Relaxed structures from a DFT study of AlH3(N(CH3)3) adsorbed on Al-terminated RuAl(100) precovered with 16.7 O per nm²

They can include metastable forms and reference structures, such as a clean host or a free molecule. Learned potentials proposed many of the starting structures, and made any amorphous part.

A slab (Al49C3H12NO18Ru36), relaxed in rev-vdW-DF2 with the first 48 atoms held:
119
Lattice="10.7907 0 0 -4.1503 9.9606 0 0 0 27.5" pbc="T T F"
Al 0 0 6
Al 4.15 0.83 6
Al 8.3 1.66 6
Al 1.66 2.49 6
Al 5.81 3.32 6
Al -0.83 4.15 6
Al 3.32 4.98 6
Al 7.471 5.81 6
Al 0.83 6.64 6
Al 4.98 7.471 6
Al -1.66 8.3 6
Al 2.49 9.131 6
Ru 2.075 0.415 7.496
Ru 6.225 1.245 7.496
Ru -0.415 2.075 7.496
Ru 3.735 2.905 7.496
Ru 7.886 3.735 7.496
Ru 1.245 4.565 7.496
Ru 5.395 5.395 7.496
Ru -1.245 6.225 7.496
Ru 2.905 7.056 7.496
Ru 7.055 7.886 7.496
Ru 0.415 8.716 7.496
Ru 4.565 9.546 7.496
Al 0 0 8.993
Al 4.15 0.83 8.993
Al 8.3 1.66 8.993
Al 1.66 2.49 8.993
Al 5.81 3.32 8.993
Al -0.83 4.15 8.993
Al 3.32 4.98 8.993
Al 7.471 5.81 8.993
Al 0.83 6.64 8.993
Al 4.98 7.471 8.993
Al -1.66 8.3 8.993
Al 2.49 9.131 8.993
Ru 2.075 0.415 10.489
Ru 6.225 1.245 10.489
Ru -0.415 2.075 10.489
Ru 3.735 2.905 10.489
Ru 7.886 3.735 10.489
Ru 1.245 4.565 10.489
Ru 5.395 5.395 10.489
Ru -1.245 6.225 10.489
Ru 2.905 7.056 10.489
Ru 7.055 7.886 10.489
Ru 0.415 8.716 10.489
Ru 4.565 9.546 10.489
Al 4.16 0.931 11.879
Al 1.662 2.578 11.941
Al -0.82 4.195 11.927
Al 3.279 4.929 11.906
Al 5.073 7.513 11.913
Al 8.252 1.615 11.971
Al 5.776 3.282 11.998
Al 7.496 5.786 11.97
Al 0.836 6.693 11.974
Al -1.713 8.227 11.974
Al 2.469 9.139 11.961
Al 6.609 9.896 11.979
Ru 2.106 0.484 13.336
Ru 0.334 8.827 13.305
Ru -0.365 2.097 13.412
Ru 3.659 2.958 13.435
Ru 7.921 3.667 13.403
Ru 1.19 4.721 13.402
Ru 4.504 9.506 13.374
Ru 6.125 1.226 13.519
Ru 5.247 5.445 13.454
Ru -1.214 6.16 13.542
Ru 3.209 6.944 13.468
Ru 7.122 7.729 13.524
O -0.736 9.756 14.763
O 0.839 1.123 14.93
O 9.286 2.942 14.949
O 6.529 4.372 14.898
Al 8.17 1.503 15.012
Al 6.387 9.63 14.965
Al 2.877 4.886 15.258
Al 0.733 7.137 15.323
O 2.516 7.565 15.384
Al 7.593 5.791 15.461
O 5.404 1.634 15.597
O 3.137 3.061 15.64
Al 5.088 3.458 15.73
Al -0.283 4.132 15.729
O 1.155 5.348 15.659
O -1.445 5.526 15.693
O -3.329 8.397 15.705
O 4.713 9.857 15.716
Al -1.7 8.899 16.049
Al 1.802 1.986 16.251
O 4.294 5.098 16.347
Al 3.431 8.699 16.418
Al 4.536 0.187 16.48
H 7.771 2.072 16.566
O -0.103 8.233 16.565
O 0.516 3.006 16.826
O 2.628 0.523 16.944
O 6.878 6.057 17.035
Al 5.229 6.401 17.04
O 2.199 9.79 17.027
Al 6.348 1.642 17.338
H 5.856 3.312 17.295
O 4.385 7.777 17.529
H 4.772 1.279 17.936
H 9.289 2.025 18.295
H 8.809 0.32 18.588
H 7.73 3.838 18.901
C 8.76 1.346 18.978
N 7.335 1.76 19.131
C 7.288 3.155 19.64
H 2.571 9.782 19.715
H 6.242 3.446 19.804
H 9.251 1.373 19.965
C 6.676 0.847 20.102
H 5.625 1.137 20.22
H 7.844 3.225 20.589
H 7.192 0.901 21.075

A slab (Al49C3H12NO18Ru36), relaxed in rev-vdW-DF2 with the first 48 atoms held:
119
Lattice="10.7907 0 0 -4.1503 9.9606 0 0 0 30" pbc="T T F"
Al 0 0 6
Al 4.15 0.83 6
Al 8.3 1.66 6
Al 1.66 2.49 6
Al 5.81 3.32 6
Al -0.83 4.15 6
Al 3.32 4.98 6
Al 7.471 5.81 6
Al 0.83 6.64 6
Al 4.98 7.471 6
Al -1.66 8.3 6
Al 2.49 9.131 6
Ru 2.075 0.415 7.496
Ru 6.225 1.245 7.496
Ru -0.415 2.075 7.496
Ru 3.735 2.905 7.496
Ru 7.886 3.735 7.496
Ru 1.245 4.565 7.496
Ru 5.395 5.395 7.496
Ru -1.245 6.225 7.496
Ru 2.905 7.056 7.496
Ru 7.055 7.886 7.496
Ru 0.415 8.716 7.496
Ru 4.565 9.546 7.496
Al 0 0 8.993
Al 4.15 0.83 8.993
Al 8.3 1.66 8.993
Al 1.66 2.49 8.993
Al 5.81 3.32 8.993
Al -0.83 4.15 8.993
Al 3.32 4.98 8.993
Al 7.471 5.81 8.993
Al 0.83 6.64 8.993
Al 4.98 7.471 8.993
Al -1.66 8.3 8.993
Al 2.49 9.131 8.993
Ru 2.075 0.415 10.489
Ru 6.225 1.245 10.489
Ru -0.415 2.075 10.489
Ru 3.735 2.905 10.489
Ru 7.886 3.735 10.489
Ru 1.245 4.565 10.489
Ru 5.395 5.395 10.489
Ru -1.245 6.225 10.489
Ru 2.905 7.056 10.489
Ru 7.055 7.886 10.489
Ru 0.415 8.716 10.489
Ru 4.565 9.546 10.489
Al 4.16 0.93 11.879
Al 1.661 2.578 11.94
Al -0.82 4.196 11.927
Al 3.279 4.929 11.907
Al 5.073 7.513 11.914
Al 8.252 1.615 11.97
Al 5.776 3.282 11.998
Al 7.496 5.785 11.97
Al 0.836 6.693 11.975
Al -1.713 8.226 11.975
Al 2.47 9.139 11.96
Al 6.608 9.896 11.98
Ru 2.105 0.484 13.335
Ru 0.334 8.828 13.306
Ru -0.365 2.098 13.412
Ru 3.659 2.956 13.434
Ru 7.922 3.667 13.403
Ru 1.189 4.721 13.402
Ru 4.504 9.507 13.374
Ru 6.124 1.225 13.519
Ru 5.248 5.444 13.454
Ru -1.213 6.16 13.543
Ru 3.208 6.945 13.468
Ru 7.122 7.728 13.524
O -0.74 9.754 14.762
O 0.839 1.121 14.93
O 9.287 2.942 14.95
O 6.53 4.37 14.897
Al 8.17 1.504 15.012
Al 6.385 9.629 14.965
Al 2.877 4.882 15.254
Al 0.729 7.134 15.323
O 2.508 7.575 15.379
Al 7.593 5.789 15.459
O 5.403 1.628 15.598
O 3.137 3.057 15.639
Al 5.086 3.454 15.725
Al -0.283 4.131 15.731
O 1.156 5.348 15.661
O -1.444 5.526 15.695
O -3.331 8.396 15.706
O 4.71 9.857 15.716
Al -1.702 8.898 16.048
Al 1.801 1.984 16.25
O 4.294 5.095 16.341
Al 3.427 8.7 16.418
Al 4.535 0.185 16.487
H 7.771 2.072 16.567
O -0.105 8.233 16.566
O 0.517 3.004 16.827
O 2.626 0.52 16.944
O 6.878 6.054 17.032
Al 5.228 6.399 17.032
O 2.199 9.79 17.038
Al 6.347 1.644 17.337
H 5.851 3.311 17.291
O 4.382 7.772 17.523
H 4.77 1.28 17.937
H 9.292 1.904 18.271
H 8.723 0.239 18.64
H 7.844 3.823 18.812
C 8.735 1.282 18.985
N 7.335 1.781 19.126
C 7.37 3.196 19.579
H 6.344 3.553 19.737
H 2.449 9.868 19.774
H 9.235 1.326 19.967
C 6.631 0.944 20.132
H 5.604 1.308 20.257
H 7.936 3.272 20.522
H 7.164 0.991 21.096

A slab (Al49C3H12NO18Ru36), relaxed in rev-vdW-DF2 with the first 48 atoms held:
119
Lattice="10.7907 0 0 -4.1503 9.9606 0 0 0 30" pbc="T T F"
Al 0 0 6
Al 4.15 0.83 6
Al 8.3 1.66 6
Al 1.66 2.49 6
Al 5.81 3.32 6
Al -0.83 4.15 6
Al 3.32 4.98 6
Al 7.471 5.81 6
Al 0.83 6.64 6
Al 4.98 7.471 6
Al -1.66 8.3 6
Al 2.49 9.131 6
Ru 2.075 0.415 7.496
Ru 6.225 1.245 7.496
Ru -0.415 2.075 7.496
Ru 3.735 2.905 7.496
Ru 7.886 3.735 7.496
Ru 1.245 4.565 7.496
Ru 5.395 5.395 7.496
Ru -1.245 6.225 7.496
Ru 2.905 7.056 7.496
Ru 7.055 7.886 7.496
Ru 0.415 8.716 7.496
Ru 4.565 9.546 7.496
Al 0 0 8.993
Al 4.15 0.83 8.993
Al 8.3 1.66 8.993
Al 1.66 2.49 8.993
Al 5.81 3.32 8.993
Al -0.83 4.15 8.993
Al 3.32 4.98 8.993
Al 7.471 5.81 8.993
Al 0.83 6.64 8.993
Al 4.98 7.471 8.993
Al -1.66 8.3 8.993
Al 2.49 9.131 8.993
Ru 2.075 0.415 10.489
Ru 6.225 1.245 10.489
Ru -0.415 2.075 10.489
Ru 3.735 2.905 10.489
Ru 7.886 3.735 10.489
Ru 1.245 4.565 10.489
Ru 5.395 5.395 10.489
Ru -1.245 6.225 10.489
Ru 2.905 7.056 10.489
Ru 7.055 7.886 10.489
Ru 0.415 8.716 10.489
Ru 4.565 9.546 10.489
Al 4.154 0.786 11.948
Al 1.662 2.578 11.903
Al 5.765 3.292 11.901
Al -0.824 4.181 11.937
Al 3.368 4.925 11.913
Al 0.803 6.64 11.929
Al 8.292 1.581 11.991
Al 7.529 5.899 12.012
Al 5.047 7.483 11.958
Al -1.617 8.257 12.024
Al 2.521 9.188 11.965
Al 6.532 9.923 11.965
Ru 1.951 0.542 13.279
Ru 7.825 3.74 13.33
Ru 2.949 7.029 13.277
Ru 6.142 1.324 13.409
Ru -0.385 2.089 13.414
Ru 3.763 2.872 13.442
Ru 1.225 4.634 13.399
Ru 5.452 5.327 13.416
Ru 7.061 7.968 13.47
Ru 0.627 8.596 13.498
Ru -1.153 6.183 13.553
Ru 4.503 9.476 13.587
O -0.943 9.657 14.679
O 9.011 2.993 14.836
O 2.546 3.966 14.851
O 6.623 4.287 14.949
O 4.224 6.285 14.868
O 0.968 1.33 15.018
Al 8.013 1.508 15.338
Al 4.684 0.541 15.42
Al 7.826 5.65 15.352
Al -2.01 8.367 15.351
Al 10.306 0.316 15.517
Al -0.322 3.918 15.454
Al 2.745 8.102 15.514
Al 5.664 7.376 15.594
O 7.034 8.755 15.631
O 6.234 1.708 15.754
Al 5.226 3.267 15.761
O -1.087 5.484 15.786
O 4.394 8.624 15.843
Al 2.037 2.526 15.862
Al 3.191 5.251 15.941
O 1.239 8.92 15.872
O 3.727 1.933 16.014
Al 0.214 7.011 15.985
O 1.976 6.538 16.305
O 6.761 6.375 16.494
O 9.205 1.138 16.555
O 0.796 3.418 16.692
O -1.09 7.88 16.715
O 4.39 4.382 16.805
H -2.251 6.553 18.488
H 8.637 4.757 18.573
H 0.284 5 18.792
H 0.133 6.807 18.836
C -2.27 5.688 19.161
C 0.131 5.885 19.436
H 7.561 5.66 19.691
N -1.167 5.799 20.145
H -1.362 8.639 20.089
H 0.943 5.947 20.173
H -1.019 3.695 20.46
C -1.169 4.62 21.043
Al -1.431 7.519 21.251
H 8.659 4.571 21.568
H -0.364 4.725 21.781
H -2.874 7.234 21.901
H -0.146 7.425 22.218

A slab (Al48O18Ru36), relaxed in rev-vdW-DF2 with the first 48 atoms held:
102
Lattice="10.7907 0 0 -4.1503 9.9606 0 0 0 30" pbc="T T F"
Al 0 0 6
Al 4.15 0.83 6
Al 8.3 1.66 6
Al 1.66 2.49 6
Al 5.81 3.32 6
Al -0.83 4.15 6
Al 3.32 4.98 6
Al 7.471 5.81 6
Al 0.83 6.64 6
Al 4.98 7.471 6
Al -1.66 8.3 6
Al 2.49 9.131 6
Ru 2.075 0.415 7.496
Ru 6.225 1.245 7.496
Ru -0.415 2.075 7.496
Ru 3.735 2.905 7.496
Ru 7.886 3.735 7.496
Ru 1.245 4.565 7.496
Ru 5.395 5.395 7.496
Ru -1.245 6.225 7.496
Ru 2.905 7.056 7.496
Ru 7.055 7.886 7.496
Ru 0.415 8.716 7.496
Ru 4.565 9.546 7.496
Al 0 0 8.993
Al 4.15 0.83 8.993
Al 8.3 1.66 8.993
Al 1.66 2.49 8.993
Al 5.81 3.32 8.993
Al -0.83 4.15 8.993
Al 3.32 4.98 8.993
Al 7.471 5.81 8.993
Al 0.83 6.64 8.993
Al 4.98 7.471 8.993
Al -1.66 8.3 8.993
Al 2.49 9.131 8.993
Ru 2.075 0.415 10.489
Ru 6.225 1.245 10.489
Ru -0.415 2.075 10.489
Ru 3.735 2.905 10.489
Ru 7.886 3.735 10.489
Ru 1.245 4.565 10.489
Ru 5.395 5.395 10.489
Ru -1.245 6.225 10.489
Ru 2.905 7.056 10.489
Ru 7.055 7.886 10.489
Ru 0.415 8.716 10.489
Ru 4.565 9.546 10.489
Al 4.155 0.786 11.947
Al 1.662 2.578 11.904
Al 5.769 3.294 11.901
Al -0.826 4.183 11.935
Al 3.367 4.925 11.913
Al 0.802 6.64 11.927
Al 8.293 1.582 11.991
Al 7.529 5.898 12.014
Al 5.047 7.483 11.958
Al -1.619 8.255 12.022
Al 2.519 9.188 11.964
Al 6.531 9.923 11.966
Ru 1.955 0.539 13.277
Ru 7.828 3.741 13.335
Ru 2.946 7.028 13.276
Ru 6.144 1.324 13.409
Ru -0.385 2.094 13.413
Ru 3.768 2.872 13.438
Ru 1.22 4.637 13.401
Ru 5.451 5.327 13.419
Ru 7.061 7.967 13.47
Ru 0.623 8.594 13.496
Ru -1.154 6.183 13.558
Ru 4.5 9.475 13.585
O -0.946 9.65 14.68
O 9.017 2.996 14.843
O 2.551 3.966 14.843
O 4.216 6.283 14.87
O 0.973 1.331 15.008
O 6.63 4.29 14.953
Al 8.018 1.507 15.337
Al 4.686 0.536 15.412
Al 7.833 5.647 15.379
Al -2.012 8.361 15.361
Al 10.31 0.319 15.502
Al -0.32 3.917 15.473
Al 2.733 8.095 15.514
Al 5.658 7.378 15.59
O 7.032 8.756 15.627
O 6.239 1.706 15.751
Al 5.231 3.265 15.759
O -1.079 5.487 15.805
O 4.382 8.624 15.833
Al 2.046 2.524 15.851
Al 3.186 5.247 15.946
O 1.234 8.918 15.886
O 3.731 1.926 16.012
Al 0.206 7.011 16.029
O 1.969 6.533 16.312
O 9.211 1.129 16.549
O 6.752 6.38 16.495
O 0.812 3.41 16.69
O -1.098 7.893 16.737
O 4.389 4.375 16.802
